Relaxed structures from a DFT study of the etch step (*O)SiF3 + HF(g) → *OH + SiF4(g) (HF breaking the last Si-O back bond; once the site has reacted with 2 HF) on amorphous SiO2 with 4.1 OH per nm²

They can include metastable forms and reference structures, such as a clean host or a free molecule. Learned potentials proposed many of the starting structures, and made any amorphous part.

A slab (F4H14O59Si29), relaxed in r2SCAN+rVV10 with the first 34 atoms held:
106
Lattice="12.0481 0 0 -0.1842 12.0409 0 0 0 27.5" pbc="T T F"
H 6.495 8.504 6
H 1.397 2.37 6.221
H 5.891 4.253 6.189
H 11.44 11.547 6.235
O 0.269 11.591 6.618
O 0.771 2.226 6.933
O 8.161 3.645 7.092
H 10.633 4.226 7.212
Si 6.606 3.958 7.436
Si 6.571 8.685 7.449
Si 0.771 0.764 7.654
O 7.192 10.182 7.743
H 2.94 4.14 7.884
Si 9.444 3.98 8.027
O 5.941 2.668 8.148
O 7.549 7.546 8.092
O 5.076 8.57 8.086
O 2.237 0.405 8.21
O 6.488 5.182 8.481
O 9.145 0.083 8.704
O 11.695 0.874 8.784
O 9.067 5.368 8.81
O 3.884 10.753 8.875
O 9.703 2.679 8.951
Si 7.654 6.183 8.968
Si 7.948 10.878 9
Si 3.326 0.06 9.347
Si 10.2 1.178 9.301
Si 4.285 9.267 9.312
O 8.806 9.659 9.647
O 2.968 8.441 9.835
O 6.863 11.426 10.101
O 5.329 9.28 10.562
O 2.308 11.819 10.685
Si 2.947 4.27 9.352
O 2.975 5.868 9.497
O 4.482 1.149 9.66
Si 5.349 2.518 9.65
O 4.316 3.703 9.999
O 1.714 3.589 10.191
O 7.351 6.47 10.528
Si 2.873 7.023 10.592
O 6.584 2.672 10.687
O 10.266 1.037 10.906
Si 9.279 9.525 11.19
O 1.461 6.794 11.357
O 10.833 9.897 11.351
O 4.174 7.04 11.573
Si 1.28 3.249 11.729
Si 7.151 11.525 11.71
O 11.72 3.055 11.801
O 9.022 8.043 11.753
O 9.049 3.135 11.924
Si 4.993 8.414 11.921
Si 7.527 2.537 12
Si 7.696 7.136 11.95
Si 10.377 2.182 12.052
O 8.39 10.554 12.057
Si 2.062 0.28 12.151
O 7.771 0.956 12.15
O 2.046 1.904 12.242
O 0.368 11.791 12.316
O 6.444 8.021 12.502
Si 11.648 10.415 12.638
O 1.67 4.526 12.678
Si 1.21 6.081 12.792
O 5.964 11.164 12.753
O 4.007 9.239 12.894
O 0.617 9.223 13.034
O 8.021 6.05 13.087
O 6.755 3.077 13.314
O 11.723 6.166 13.338
O 2.806 11.614 13.273
O 10.437 1.468 13.5
O 2.018 7.048 13.841
O 10.645 10.831 13.848
H 7.224 3.67 13.933
Si 3.449 10.3 13.983
Si 1.301 8.445 14.286
H 6.561 1.457 14.394
Si 6.102 11.232 14.402
Si 10.735 0.266 14.539
Si 8.239 6.243 14.687
O 6.686 0.659 14.932
Si 11.303 6.578 14.872
O 9.727 6.85 14.942
O 2.356 9.496 14.901
O 4.648 10.768 14.941
O 7.178 10.139 14.954
H 8.08 10.469 15.055
O 8.101 4.697 15.188
O 0.037 0.675 15.328
O 0.06 7.979 15.264
H 7.142 8.137 15.284
O 7.156 7.176 15.413
O 9.462 0.143 15.552
H 11.578 4.56 15.844
O 11.81 5.485 15.945
H 0.308 0.05 16.011
H 8.016 4.459 16.114
H 11.585 9.32 16.225
F 11.444 10.154 16.643
F 8.364 2.273 16.658
Si 8.896 0.809 16.891
F 7.591 11.966 17.518
F 10.05 0.948 17.945

A slab (F4H14O59Si29), relaxed in r2SCAN+rVV10 with the first 34 atoms held:
106
Lattice="12.0481 0 0 -0.1842 12.0409 0 0 0 27.5" pbc="T T F"
H 6.495 8.504 6
H 1.397 2.37 6.221
H 5.891 4.253 6.189
H 11.44 11.547 6.235
O 0.269 11.591 6.618
O 0.771 2.226 6.933
O 8.161 3.645 7.092
H 10.633 4.226 7.212
Si 6.606 3.958 7.436
Si 6.571 8.685 7.449
Si 0.771 0.764 7.654
O 7.192 10.182 7.743
H 2.94 4.14 7.884
Si 9.444 3.98 8.027
O 5.941 2.668 8.148
O 7.549 7.546 8.092
O 5.076 8.57 8.086
O 2.237 0.405 8.21
O 6.488 5.182 8.481
O 9.145 0.083 8.704
O 11.695 0.874 8.784
O 9.067 5.368 8.81
O 3.884 10.753 8.875
O 9.703 2.679 8.951
Si 7.654 6.183 8.968
Si 7.948 10.878 9
Si 3.326 0.06 9.347
Si 10.2 1.178 9.301
Si 4.285 9.267 9.312
O 8.806 9.659 9.647
O 2.968 8.441 9.835
O 6.863 11.426 10.101
O 5.329 9.28 10.562
O 2.308 11.819 10.685
Si 2.962 4.274 9.349
O 2.984 5.87 9.499
Si 5.346 2.513 9.643
O 4.477 1.151 9.656
O 4.332 3.71 9.999
O 1.736 3.575 10.177
O 7.344 6.464 10.528
Si 2.867 7.025 10.593
O 6.587 2.629 10.669
O 10.287 1.055 10.905
Si 9.235 9.508 11.208
O 1.449 6.794 11.344
O 10.767 9.928 11.428
O 4.161 7.047 11.582
Si 1.295 3.258 11.716
Si 7.133 11.549 11.701
O 11.73 3.103 11.759
O 9.009 8.019 11.76
O 9.049 3.17 11.855
Si 4.997 8.411 11.928
Si 10.386 2.238 12.015
Si 7.55 2.529 11.963
Si 7.687 7.102 11.967
Si 2.043 0.27 12.149
O 7.85 0.953 12.13
O 8.293 10.493 12.09
O 2.024 1.898 12.249
O 0.347 11.791 12.315
O 6.44 7.997 12.513
O 1.709 4.53 12.659
Si 11.599 10.448 12.704
O 5.892 11.302 12.713
Si 1.218 6.079 12.785
O 4.043 9.257 12.914
O 8.015 5.992 13.074
O 0.54 9.246 13.121
O 6.774 3.078 13.27
O 11.734 6.116 13.337
O 2.776 11.596 13.273
O 10.44 1.572 13.483
O 2.018 7.068 13.815
H 7.351 3.574 13.898
O 10.608 10.94 13.907
Si 3.434 10.295 13.997
H 6.462 1.628 14.322
Si 1.267 8.433 14.33
H 8.041 10.422 14.439
Si 6.013 11.404 14.355
Si 10.745 0.399 14.546
Si 8.346 5.951 14.664
O 6.529 0.838 14.891
O 8.497 4.335 14.897
Si 11.325 6.517 14.876
O 9.737 6.749 14.943
O 2.363 9.47 14.913
O 7.178 10.363 14.869
O 4.625 10.829 14.945
O 0.11 0.641 15.295
O 0.077 7.891 15.304
H 0.381 1.534 15.519
O 9.5 0.373 15.589
O 7.17 6.522 15.579
H 8.452 3.978 15.79
O 11.786 5.287 15.835
H 7.25 7.357 16.078
H 7.253 9.477 16.139
H 0.063 5.503 16.711
F 8.279 2.328 16.837
F 7.366 8.837 16.848
Si 8.849 0.861 16.954
F 7.526 11.948 17.427
F 9.936 0.923 18.083

A slab (F4H14O59Si29), relaxed in r2SCAN+rVV10 with the first 34 atoms held:
106
Lattice="12.0481 0 0 -0.1842 12.0409 0 0 0 27.5" pbc="T T F"
H 6.495 8.504 6
H 1.397 2.37 6.221
H 5.891 4.253 6.189
H 11.44 11.547 6.235
O 0.269 11.591 6.618
O 0.771 2.226 6.933
O 8.161 3.645 7.092
H 10.633 4.226 7.212
Si 6.606 3.958 7.436
Si 6.571 8.685 7.449
Si 0.771 0.764 7.654
O 7.192 10.182 7.743
H 2.94 4.14 7.884
Si 9.444 3.98 8.027
O 5.941 2.668 8.148
O 7.549 7.546 8.092
O 5.076 8.57 8.086
O 2.237 0.405 8.21
O 6.488 5.182 8.481
O 9.145 0.083 8.704
O 11.695 0.874 8.784
O 9.067 5.368 8.81
O 3.884 10.753 8.875
O 9.703 2.679 8.951
Si 7.654 6.183 8.968
Si 7.948 10.878 9
Si 3.326 0.06 9.347
Si 10.2 1.178 9.301
Si 4.285 9.267 9.312
O 8.806 9.659 9.647
O 2.968 8.441 9.835
O 6.863 11.426 10.101
O 5.329 9.28 10.562
O 2.308 11.819 10.685
Si 2.95 4.271 9.351
O 2.969 5.868 9.502
Si 5.348 2.519 9.649
O 4.477 1.152 9.663
O 4.319 3.706 9.997
O 1.721 3.577 10.187
O 7.35 6.474 10.526
Si 2.87 7.025 10.596
O 6.582 2.668 10.683
O 10.266 1.045 10.905
Si 9.274 9.525 11.193
O 1.457 6.802 11.358
O 10.821 9.922 11.37
O 4.17 7.042 11.577
Si 1.279 3.257 11.724
Si 7.148 11.519 11.715
O 11.718 3.07 11.785
O 9.02 8.041 11.756
O 9.035 3.143 11.913
Si 4.989 8.418 11.924
Si 10.369 2.202 12.039
Si 7.517 2.533 12.001
Si 7.692 7.135 11.953
Si 2.064 0.282 12.145
O 7.767 0.952 12.148
O 8.386 10.551 12.06
O 2.037 1.909 12.261
O 0.364 11.818 12.328
O 6.439 8.02 12.503
O 1.675 4.533 12.671
Si 11.631 10.446 12.657
Si 1.197 6.085 12.79
O 5.971 11.144 12.764
O 3.993 9.246 12.887
O 0.597 9.253 13.045
O 8.008 6.036 13.08
O 6.735 3.058 13.311
O 11.703 6.143 13.314
O 2.786 11.62 13.29
O 10.436 1.504 13.49
H 7.192 3.649 13.944
O 1.978 7.06 13.85
O 10.657 10.893 13.878
Si 3.435 10.292 13.991
Si 1.253 8.456 14.302
H 6.588 1.405 14.408
Si 6.116 11.188 14.416
Si 10.746 0.333 14.562
Si 8.209 6.189 14.687
O 6.724 0.609 14.946
Si 11.299 6.534 14.858
O 2.336 9.492 14.905
O 4.641 10.76 14.939
H 0.829 0.966 15.003
O 9.716 6.726 14.963
O 7.154 10.064 14.966
O 8.026 4.639 15.166
O -0.015 7.975 15.233
H 8.061 10.312 15.188
H 7.15 8.097 15.318
O 0.015 0.694 15.431
O 7.142 7.131 15.418
O 9.52 0.261 15.611
O 11.883 5.46 15.914
H 10.596 9.061 15.921
H 11.49 4.589 15.984
H 7.906 4.396 16.087
F 9.831 9.463 16.278
F 8.277 2.265 16.762
Si 8.89 0.826 16.961
F 7.616 11.898 17.515
F 9.997 0.992 18.058

A slab (F4H14O59Si29), relaxed in r2SCAN+rVV10 with the first 34 atoms held:
106
Lattice="12.0481 0 0 -0.1842 12.0409 0 0 0 27.5" pbc="T T F"
H 6.495 8.504 6
H 1.397 2.37 6.221
H 5.891 4.253 6.189
H 11.44 11.547 6.235
O 0.269 11.591 6.618
O 0.771 2.226 6.933
O 8.161 3.645 7.092
H 10.633 4.226 7.212
Si 6.606 3.958 7.436
Si 6.571 8.685 7.449
Si 0.771 0.764 7.654
O 7.192 10.182 7.743
H 2.94 4.14 7.884
Si 9.444 3.98 8.027
O 5.941 2.668 8.148
O 7.549 7.546 8.092
O 5.076 8.57 8.086
O 2.237 0.405 8.21
O 6.488 5.182 8.481
O 9.145 0.083 8.704
O 11.695 0.874 8.784
O 9.067 5.368 8.81
O 3.884 10.753 8.875
O 9.703 2.679 8.951
Si 7.654 6.183 8.968
Si 7.948 10.878 9
Si 3.326 0.06 9.347
Si 10.2 1.178 9.301
Si 4.285 9.267 9.312
O 8.806 9.659 9.647
O 2.968 8.441 9.835
O 6.863 11.426 10.101
O 5.329 9.28 10.562
O 2.308 11.819 10.685
Si 2.954 4.274 9.347
O 2.967 5.87 9.493
Si 5.345 2.52 9.647
O 4.477 1.154 9.659
O 4.326 3.715 9.995
O 1.731 3.569 10.175
O 7.339 6.457 10.527
Si 2.861 7.023 10.591
O 6.574 2.663 10.689
O 10.271 1.055 10.907
Si 9.254 9.515 11.202
O 1.447 6.793 11.348
O 10.795 9.897 11.427
O 4.165 7.037 11.569
O 11.719 3.106 11.748
Si 1.286 3.254 11.713
Si 7.141 11.532 11.709
O 9 8.028 11.751
O 9.035 3.167 11.885
Si 4.983 8.411 11.92
Si 10.378 2.24 12.012
Si 7.527 2.538 11.991
Si 7.678 7.119 11.952
O 7.791 0.959 12.142
O 8.355 10.534 12.071
Si 2.046 0.263 12.153
O 2.008 1.891 12.251
O 0.354 11.767 12.309
O 6.43 8.007 12.504
O 1.696 4.525 12.658
Si 11.614 10.422 12.709
O 5.942 11.187 12.739
Si 1.216 6.079 12.791
O 4.007 9.241 12.894
O 7.998 6.028 13.088
O 0.541 9.219 13.142
O 6.769 3.071 13.317
O 2.784 11.595 13.278
O 11.738 6.127 13.353
O 10.449 1.576 13.483
O 2.037 7.053 13.815
H 7.239 3.68 13.916
O 10.633 10.94 13.917
Si 3.432 10.282 13.994
Si 1.281 8.407 14.349
H 6.577 1.427 14.426
Si 6.095 11.214 14.388
Si 10.846 0.407 14.522
Si 8.236 6.237 14.685
H 8.089 10.316 14.819
O 6.735 0.615 14.931
Si 11.295 6.523 14.891
O 9.72 6.847 14.909
O 2.364 9.463 14.919
O 7.157 10.093 14.921
O 4.642 10.766 14.939
O 0.267 0.642 15.159
O 8.127 4.698 15.24
O 0.108 7.85 15.328
H 7.092 8.105 15.289
O 7.141 7.146 15.422
H 0.53 1.514 15.459
O 9.7 0.459 15.694
O 11.676 5.33 15.915
H 7.765 4.543 16.117
H 11.026 4.66 16.135
F 8.057 2.263 16.776
Si 9.384 1.447 16.897
F 10.535 2.523 17.025
F 9.312 0.648 18.25
H 8.094 11.723 19.539
F 7.525 11.289 20.123

A slab (H14O59Si28), relaxed in r2SCAN+rVV10 with the first 34 atoms held:
101
Lattice="12.0481 0 0 -0.1842 12.0409 0 0 0 27.5" pbc="T T F"
H 6.495 8.504 6
H 1.397 2.37 6.221
H 5.891 4.253 6.189
H 11.44 11.547 6.235
O 0.269 11.591 6.618
O 0.771 2.226 6.933
O 8.161 3.645 7.092
H 10.633 4.226 7.212
Si 6.606 3.958 7.436
Si 6.571 8.685 7.449
Si 0.771 0.764 7.654
O 7.192 10.182 7.743
H 2.94 4.14 7.884
Si 9.444 3.98 8.027
O 5.941 2.668 8.148
O 7.549 7.546 8.092
O 5.076 8.57 8.086
O 2.237 0.405 8.21
O 6.488 5.182 8.481
O 9.145 0.083 8.704
O 11.695 0.874 8.784
O 9.067 5.368 8.81
O 3.884 10.753 8.875
O 9.703 2.679 8.951
Si 7.654 6.183 8.968
Si 7.948 10.878 9
Si 3.326 0.06 9.347
Si 10.2 1.178 9.301
Si 4.285 9.267 9.312
O 8.806 9.659 9.647
O 2.968 8.441 9.835
O 6.863 11.426 10.101
O 5.329 9.28 10.562
O 2.308 11.819 10.685
Si 2.966 4.268 9.349
O 2.982 5.867 9.482
Si 5.35 2.511 9.646
O 4.478 1.151 9.654
O 4.339 3.712 10
O 1.744 3.573 10.184
O 7.328 6.467 10.525
Si 2.869 7.018 10.58
O 6.593 2.621 10.674
O 10.274 1.038 10.903
Si 9.219 9.515 11.216
O 1.451 6.787 11.332
O 10.742 9.943 11.452
O 4.173 7.027 11.559
Si 1.3 3.242 11.721
Si 7.099 11.549 11.704
O 11.738 3.076 11.753
O 8.994 8.019 11.759
O 9.064 3.147 11.861
Si 4.982 8.403 11.917
Si 10.399 2.206 12.029
Si 7.56 2.528 11.968
Si 7.67 7.11 11.958
O 8.242 10.47 12.1
Si 2.048 0.262 12.156
O 7.816 0.946 12.175
O 2.043 1.89 12.247
O 0.354 11.78 12.317
O 6.426 8.006 12.524
O 1.701 4.524 12.663
Si 11.584 10.458 12.729
O 5.827 11.304 12.674
Si 1.218 6.075 12.772
O 3.995 9.222 12.887
O 7.984 6.001 13.074
O 0.516 9.233 13.13
O 6.794 3.136 13.258
O 11.741 6.118 13.343
O 2.78 11.579 13.279
O 10.448 1.541 13.485
O 2.024 7.058 13.804
H 7.366 3.588 13.913
O 10.615 10.948 13.936
Si 3.427 10.265 13.988
H 6.218 1.805 14.245
H 7.819 10.43 14.203
Si 1.261 8.417 14.324
Si 5.896 11.569 14.309
Si 10.741 0.413 14.613
Si 8.327 6.04 14.656
O 5.91 1.045 14.773
Si 11.29 6.525 14.872
O 9.714 6.846 14.898
O 2.351 9.456 14.915
O 4.647 10.737 14.926
O 7.307 10.928 14.854
O 8.423 4.451 15.006
O 0.137 0.822 15.24
O 0.099 7.853 15.316
O 7.161 6.702 15.553
H 8.615 11.972 15.596
H 7.107 7.654 15.651
O 9.621 0.424 15.766
H 8.794 4.144 15.836
O 11.488 5.294 15.907
H 0.3 4.884 16.016
H 0.395 0.399 16.062
